Relaxed surfaces of TiCaCl6 (R-3)

Miller indices refer to the conventional cell with roughly a = 6.5 Å, c = 17.8 Å. A slab's termination, or an adsorbate's site, needn't be the most stable one. Unless it was free, the lattice is the bulk crystal's, which may come from another functional.

A (01-12) slab (3 Ca, 18 Cl and 3 Ti atoms), relaxed in r2SCAN+rVV10:
24
Lattice="6.2654 0 0 0 6.8256 0 0 0 28.3883" pbc="T T F"
Cl 0.843 0.73 7.429
Cl 5.206 3.056 8.753
Cl 4.214 6.696 8.813
Ti 6.204 1.007 9.428
Ca 3.165 4.452 9.906
Cl 1.859 2.122 10.235
Cl 0.819 5.779 10.237
Cl 5.252 1.35 11.646
Cl 4.396 4.783 12.24
Cl 1.337 3.85 13.248
Cl 2.234 0.202 13.367
Ca 0 1.611 14.194
Ti 3.133 5.024 14.194
Cl 4.032 3.021 15.021
Cl 4.928 6.198 15.141
Cl 1.869 5.265 16.149
Cl 1.014 1.873 16.742
Cl 4.406 1.101 18.154
Cl 5.447 4.27 18.151
Ca 3.101 5.596 18.482
Ti 0.061 2.216 18.96
Cl 1.06 0.167 19.635
Cl 2.052 3.353 19.575
Cl 5.423 2.493 20.959

A (10-11) slab (6 Ca, 36 Cl and 6 Ti atoms), relaxed in r2SCAN+rVV10 with the first 22 atoms held:
48
Lattice="6.8256 0 0 -1.0743 11.133 0 0 0 30.5571" pbc="T T F"
Cl 1.793 5.145 12.145
Cl 4.668 10.712 12.145
Ca 6.288 3.804 12.689
Ca 2.338 9.37 12.689
Cl 3.959 2.462 13.233
Cl 0.009 8.028 13.233
Cl 0.823 1.912 14.137
Cl 3.699 7.478 14.137
Cl 6.034 5.291 14.98
Cl 2.084 10.857 14.98
Ti 2.876 2.041 15.279
Ti 5.751 7.607 15.279
Cl 2.593 4.357 15.578
Cl 5.468 9.923 15.578
Cl 4.928 2.169 16.42
Cl 0.978 7.736 16.42
Cl 1.793 1.619 17.324
Cl 4.668 7.186 17.324
Ca 6.288 0.277 17.868
Ca 2.338 5.844 17.868
Cl 0.009 4.502 18.412
Cl 2.884 10.069 18.412
Cl 3.771 5.839 7.933
Cl 1.293 0.704 8.247
Cl 0.665 5.674 8.944
Cl 4.327 10.206 8.865
Ca 5.25 7.574 9.268
Cl 2.919 3.184 9.67
Ti 2.653 5.299 9.99
Ti 0.263 0.14 10.131
Cl 0.282 9.108 10.113
Cl 6.256 2.299 10.364
Cl 2.921 7.706 10.541
Cl 4.924 5.448 11.068
Cl 2.093 0.52 11.509
Cl 3.658 3.561 19.048
Cl -0.247 9.766 19.489
Cl 1.756 7.508 20.016
Cl 6.321 1.782 20.193
Ti 5.488 3.941 20.427
Cl 4.395 6.106 20.444
Ti 2.024 9.915 20.567
Cl 2.833 0.897 20.887
Ca -0.573 7.64 21.289
Cl 4.012 9.54 21.614
Cl 0.35 5.009 21.692
Cl 4.459 3.377 22.31
Cl 0.906 9.375 22.624

A (11-20) slab (4 Ca, 24 Cl and 4 Ti atoms), relaxed in r2SCAN+rVV10:
32
Lattice="6.8256 0 0 1.0743 9.2027 0 0 0 28.2739" pbc="T T F"
Cl 6.798 8.704 7.392
Cl 7.04 2.401 8.383
Cl 3.138 8.763 8.396
Ti 0.065 0.094 9.17
Ca 0.692 4.481 9.966
Cl 0.878 7.113 10.214
Cl 4.848 0.747 10.316
Cl 3.154 3.837 10.599
Cl 1.114 0.859 11.281
Cl 4.365 6.659 11.584
Cl 6.053 3.761 12.003
Ca 3.387 0.072 12.433
Ti 3.982 4.641 12.718
Cl 1.89 5.364 13.422
Cl 3.578 2.549 13.643
Cl 6.853 8.384 13.644
Cl 0.372 2.052 14.631
Cl 4.997 5.42 14.63
Cl 3.134 8.44 14.852
Ti 7.867 9.163 15.556
Ca 0.563 4.529 15.841
Cl 4.722 0.841 16.271
Cl 7.485 7.145 16.69
Cl 2.836 3.743 16.993
Cl 0.796 0.764 17.675
Cl 5.927 3.854 17.957
Cl 4.146 6.691 18.06
Ca 3.258 0.121 18.308
Ti 3.885 4.507 19.104
Cl 3.736 2.2 19.891
Cl 1.886 5.041 19.878
Cl 5.052 5.101 20.881

A (01-12) slab (5 Ca, 30 Cl and 5 Ti atoms), relaxed in r2SCAN+rVV10 with the first 14 atoms held:
40
Lattice="6.2654 0 0 0 6.8256 0 0 0 37.591" pbc="T T F"
Cl 4.004 2.972 14.943
Cl 5.061 6.107 14.997
Cl 2.076 5.307 16.277
Cl 1.056 1.866 16.713
Cl 4.338 1.066 17.993
Cl 5.394 4.201 18.047
Ti 0 2.149 18.795
Ca 3.133 5.561 18.795
Cl 0.872 0.096 19.544
Cl 1.928 3.232 19.598
Cl 5.209 2.432 20.878
Cl 4.189 5.816 21.314
Cl 2.261 1.326 22.648
Cl 1.205 5.015 22.594
Cl 0.899 0.737 7.442
Cl 5.211 3.052 8.716
Cl 4.232 6.699 8.752
Ti 6.208 1.007 9.42
Ca 3.144 4.457 9.812
Cl 0.814 5.786 10.249
Cl 1.831 2.147 10.276
Cl 5.209 1.331 11.606
Cl 4.282 4.736 12.177
Cl 2.264 0.225 13.43
Cl 1.251 3.925 13.363
Ca 6.25 1.604 14.124
Ti 3.139 5.024 14.223
Ti 3.126 6.099 23.368
Ca 0.015 2.693 23.467
Cl 5.014 0.373 24.228
Cl 4.002 4.072 24.161
Cl 1.984 6.387 25.414
Cl 1.057 2.966 25.985
Cl 4.434 2.15 27.315
Cl 5.451 5.336 27.342
Ca 3.122 6.666 27.779
Ti 0.057 3.29 28.171
Cl 2.034 4.423 28.839
Cl 1.055 1.245 28.875
Cl 5.366 3.561 30.149
